Relaxed structures: I4/m Ga2Te5(121) on Fddd SrN6(001)

1 cell of Ga2Te5(121) on 2 of SrN6(001), with [1-11] along [110]; the film is strained by +4.0% and −2.1% in the plane and −0.7% along its normal. The learned potential PET-MAD placed the film on the substrate, for up to three pairs of terminations. DFT then relaxed up to 6 Å on each side of the interface, with the rest of the substrate held and the rest of the film rigid, and the same atoms of each slab alone.

The interface (14 Ga, 84 N, 14 Sr and 35 Te atoms), relaxed in r2SCAN+rVV10:
147
Lattice="3.0525 5.7837 0 -9.1574 5.7837 0 0 0 56" pbc="T T F"
N -7.271 5.602 6.69
N -1.166 5.602 6.69
N -6.114 5.762 6.695
N -0.009 5.762 6.695
N -4.956 5.923 6.697
N 1.149 5.923 6.697
Sr -0.006 0.007 8.306
Sr -3.059 5.791 8.306
N -0.603 2.186 9.637
N -1.528 2.9 9.618
N -2.454 3.614 9.632
N -3.655 7.97 9.637
N -4.581 8.684 9.618
N -5.506 9.397 9.632
N -5.213 5.034 9.741
N 0.892 5.034 9.741
N -6.107 5.788 9.748
N -0.002 5.788 9.748
N -7 6.544 9.73
N -0.895 6.544 9.73
Sr -4.581 2.894 11.185
Sr 1.524 2.894 11.185
N 0 0 12.627
N -2.415 2.12 12.609
N -1.526 2.892 12.626
N -0.638 3.663 12.609
N -3.941 5.012 12.644
N 2.164 5.012 12.644
N -3.053 5.784 12.627
N -8.269 6.555 12.644
N -2.164 6.555 12.644
N -5.467 7.904 12.609
N -4.579 8.675 12.626
N -3.69 9.447 12.609
Sr -6.105 5.784 14.078
Sr 0 5.784 14.078
N 0 0 15.529
N -0.889 0.771 15.512
N -4.579 2.892 15.53
N 1.526 2.892 15.53
N -5.467 3.663 15.547
N 0.638 3.663 15.547
N -2.164 5.012 15.512
N -3.053 5.784 15.529
N -3.941 6.555 15.512
N -6.743 7.904 15.547
N -0.638 7.904 15.547
N -5.216 10.796 15.512
Sr -1.526 2.892 16.981
Sr -4.579 8.675 16.981
N 0.638 2.12 18.415
N -4.579 2.892 18.432
N 1.526 2.892 18.432
N -3.69 3.663 18.415
N -6.994 5.012 18.45
N -0.889 5.012 18.45
N -6.105 5.784 18.433
N 0 5.784 18.433
N -5.216 6.555 18.45
N 0.889 6.555 18.45
N -2.415 7.904 18.415
N -6.743 9.447 18.415
Sr 0 0 19.884
Sr -3.053 5.784 19.884
N -1.526 2.892 21.336
N -5.216 5.012 21.317
N 0.889 5.012 21.317
N -6.105 5.784 21.334
N 0 5.784 21.334
N -6.994 6.555 21.317
N -0.889 6.555 21.317
N -4.579 8.675 21.336
N -0.638 2.12 21.352
N -2.415 3.663 21.352
N -3.69 7.904 21.352
N -5.467 9.447 21.352
Sr -4.554 2.89 22.791
Sr 1.504 2.903 22.792
N -3.973 5.125 24.065
N -8.284 6.485 24.103
N -3.055 5.843 24.164
N 3.005 5.767 24.195
N -1.532 2.873 24.325
N -0.593 3.573 24.275
N 2.094 5.039 24.316
N -2.146 6.574 24.282
N -5.514 7.986 24.342
N -4.586 8.701 24.328
N -3.66 9.416 24.284
N -2.473 2.175 24.353
Sr -6.102 5.79 25.584
Sr -0.086 5.747 25.815
N -2.081 4.486 26.711
N -3.198 4.733 26.912
N -0.064 0.477 27.089
N -4.334 4.967 27.123
N -8.148 5.837 27.056
N -1.164 0.913 27.185
Te 0.128 3.794 29.043
Ga -1.524 1.803 29.13
Te -1.045 7.452 29.246
Te -5.11 7.623 29.542
Te -4.813 4.452 29.77
Te -9.128 5.792 30.353
Ga -7.561 7.938 30.445
Ga -4.549 8.204 32.042
Te -5.985 4.542 32.346
Te -1.957 2.788 32.721
Te 1.639 5.638 32.918
Te -7.008 8.421 32.997
Te -2.941 6.523 33.34
Ga -4.421 2.829 33.675
Ga -1.391 3.392 35.235
Te 0.138 5.529 35.546
Te -4.919 9.482 35.886
Te -4.403 6.502 36.028
Te -3.884 3.527 36.17
Te 0.211 1.695 36.515
Ga 1.744 3.835 36.818
Ga -4.314 10.084 38.391
Te -5.837 6.438 38.702
Te -1.737 4.607 39.041
Te -1.221 1.627 39.184
Te -6.807 10.219 39.325
Te -2.712 8.387 39.67
Ga -4.232 4.743 39.974
Ga -1.132 5.209 41.546
Te 0.397 7.346 41.858
Te -7.713 5.516 42.197
Te -4.144 8.32 42.339
Te -3.625 5.344 42.481
Te 0.47 3.512 42.826
Ga 2.003 5.652 43.129
Ga -7.107 6.117 44.702
Te -5.566 8.23 45.037
Te -1.037 3.496 45.435
Te -1.469 6.41 45.384
Te -0.412 0.47 45.619
Te -5.529 4.411 46.058
Ga -3.932 6.594 46.373
Ga -0.9 6.828 47.994
Te -2.361 3.201 48.127
Ga -0.721 1.18 48.47
Te -6.819 4.703 48.52
Te -7.372 7.463 48.684
Te -3.358 7.122 48.836
Te 0.693 5.158 49.23

The strained slab of I4/m Ga2Te5(121) alone (14 Ga and 35 Te atoms), relaxed in r2SCAN+rVV10:
49
Lattice="3.0525 5.7837 0 -9.1574 5.7837 0 0 0 33.6" pbc="T T F"
Te -0.085 3.819 6.748
Te -5.179 7.676 7.142
Te -1.176 7.359 7.311
Ga -1.71 1.998 7.482
Te -4.787 4.337 7.484
Te 2.985 5.769 7.841
Ga -7.646 7.935 7.981
Ga -4.626 8.197 9.612
Te -6.062 4.574 9.941
Te -2.027 2.757 10.365
Te 1.642 5.508 10.521
Te -7.094 8.383 10.588
Te -2.995 6.545 10.947
Ga -4.494 2.849 11.292
Ga -1.377 3.389 12.841
Te 0.153 5.527 13.152
Te -4.905 9.479 13.492
Te -4.389 6.5 13.634
Te -3.87 3.524 13.776
Te 0.225 1.692 14.121
Ga 1.758 3.832 14.424
Ga -4.3 10.081 15.996
Te -5.823 6.435 16.308
Te -1.723 4.604 16.647
Te -1.207 1.625 16.79
Te -6.793 10.216 16.931
Te -2.697 8.384 17.276
Ga -4.217 4.741 17.579
Ga -1.118 5.206 19.152
Te 0.412 7.344 19.463
Te -7.698 5.513 19.803
Te -4.13 8.317 19.945
Te -3.611 5.341 20.087
Te 0.485 3.509 20.432
Ga 2.017 5.649 20.735
Ga -7.093 6.115 22.308
Te -5.551 8.228 22.643
Te -1.022 3.494 23.041
Te -1.455 6.407 22.99
Te -0.397 0.467 23.225
Te -5.515 4.409 23.664
Ga -3.918 6.591 23.979
Ga -0.885 6.825 25.6
Te -2.347 3.198 25.733
Ga -0.707 1.178 26.076
Te -6.805 4.7 26.126
Te -7.357 7.46 26.29
Te -3.344 7.119 26.442
Te 0.707 5.155 26.836

The interface (14 Ga, 84 N, 14 Sr and 35 Te atoms), relaxed in r2SCAN+rVV10:
147
Lattice="3.0525 5.7837 0 -9.1574 5.7837 0 0 0 56" pbc="T T F"
N -4.043 3.95 6.837
N 2.062 3.95 6.837
N 0.957 1.886 6.872
N -4.595 2.918 6.863
N 1.509 2.918 6.863
N -2.096 7.67 6.872
Sr -0.007 0.013 8.29
Sr -3.059 5.797 8.29
N -0.646 2.128 9.74
N -1.53 2.893 9.709
N -2.415 3.658 9.71
N -5.204 5.036 9.698
N 0.901 5.036 9.698
N -6.106 5.781 9.718
N -0.001 5.781 9.718
N -7.008 6.527 9.699
N -0.903 6.527 9.699
N -3.699 7.911 9.74
N -4.583 8.677 9.709
N -5.468 9.442 9.71
Sr -4.579 2.892 11.183
Sr 1.526 2.892 11.183
N 0 0 12.636
N -2.415 2.12 12.618
N -1.526 2.892 12.635
N -0.638 3.663 12.618
N -3.053 5.784 12.636
N -5.467 7.904 12.618
N -4.579 8.675 12.635
N -3.69 9.447 12.618
N -3.941 5.012 12.653
N 2.164 5.012 12.653
N -8.269 6.555 12.653
N -2.164 6.555 12.653
Sr -6.105 5.784 14.087
Sr 0 5.784 14.087
N 0 0 15.537
N -0.889 0.771 15.52
N -4.579 2.892 15.539
N 1.526 2.892 15.539
N -2.164 5.012 15.52
N -3.053 5.784 15.537
N -3.941 6.555 15.52
N -5.216 10.796 15.52
N -5.467 3.663 15.556
N 0.638 3.663 15.556
N -6.743 7.904 15.556
N -0.638 7.904 15.556
Sr -1.526 2.892 16.989
Sr -4.579 8.675 16.989
N 0.638 2.12 18.423
N -4.579 2.892 18.44
N 1.526 2.892 18.44
N -3.69 3.663 18.423
N -6.105 5.784 18.441
N 0 5.784 18.441
N -2.415 7.904 18.423
N -6.743 9.447 18.423
N -6.994 5.012 18.458
N -0.889 5.012 18.458
N -5.216 6.555 18.458
N 0.889 6.555 18.458
Sr 0 0 19.892
Sr -3.053 5.784 19.892
N -1.526 2.892 21.344
N -5.216 5.012 21.326
N 0.889 5.012 21.326
N -6.105 5.784 21.343
N 0 5.784 21.343
N -6.994 6.555 21.326
N -0.889 6.555 21.326
N -4.579 8.675 21.344
N -0.638 2.12 21.361
N -2.415 3.663 21.361
N -3.69 7.904 21.361
N -5.467 9.447 21.361
Sr -4.568 2.886 22.795
Sr 1.536 2.926 22.814
N 2.148 5.181 24.027
N 0.029 0.095 24.123
N -1.539 2.924 24.231
N -0.698 3.737 24.181
N -2.146 6.511 24.228
N -8.198 6.585 24.238
N -3.686 9.476 24.175
N -2.386 2.114 24.25
N -3.926 4.989 24.347
N -3.036 5.754 24.278
N -5.457 7.95 24.328
N -4.569 8.713 24.266
Sr -6.105 5.775 25.676
Sr 0.079 5.763 25.666
N 1.348 3.748 26.433
N -1.169 7.723 26.774
N -7.616 8.444 26.794
N -1.948 8.557 26.917
N -2.751 9.417 27.107
N -7.415 7.344 27.169
Te -4.433 6.5 28.819
Ga -5.936 4.376 29.086
Te -0.35 4.623 29.251
Te -5.444 10.064 29.395
Te 0.173 1.269 29.555
Te -4.24 2.694 30.159
Ga -2.795 4.932 30.15
Ga 0.227 5.223 31.741
Te -1.166 1.538 32.017
Te -6.327 5.564 32.5
Te -2.232 5.412 32.713
Te -2.72 8.401 32.713
Te 1.814 3.55 33.087
Ga -8.8 5.621 33.43
Ga -5.769 6.189 34.991
Te -4.24 8.327 35.303
Te -0.14 6.496 35.642
Te 0.376 3.517 35.785
Te -8.263 6.325 35.926
Te -4.167 4.493 36.271
Ga -2.635 6.633 36.575
Ga 0.465 7.098 38.147
Te -1.058 3.452 38.458
Te -6.116 7.405 38.798
Te -5.6 4.425 38.94
Te -2.028 7.233 39.082
Te 2.067 5.402 39.427
Ga 0.547 1.758 39.73
Ga -5.51 8.007 41.303
Te -3.981 10.145 41.614
Te -2.934 2.53 41.953
Te 0.635 5.334 42.096
Te 1.154 2.358 42.237
Te -3.908 6.31 42.583
Ga -2.376 8.45 42.886
Ga -2.328 3.132 44.458
Te -0.787 5.245 44.794
Te -5.847 9.208 45.14
Te -5.415 6.294 45.191
Te -4.79 3.268 45.375
Te -0.75 1.426 45.815
Ga 0.847 3.608 46.13
Ga -5.278 9.626 47.75
Te -6.74 5.999 47.884
Ga -5.099 3.978 48.227
Te -2.04 1.717 48.276
Te -2.593 4.477 48.44
Te 1.421 4.136 48.592
Te -3.686 7.956 48.987
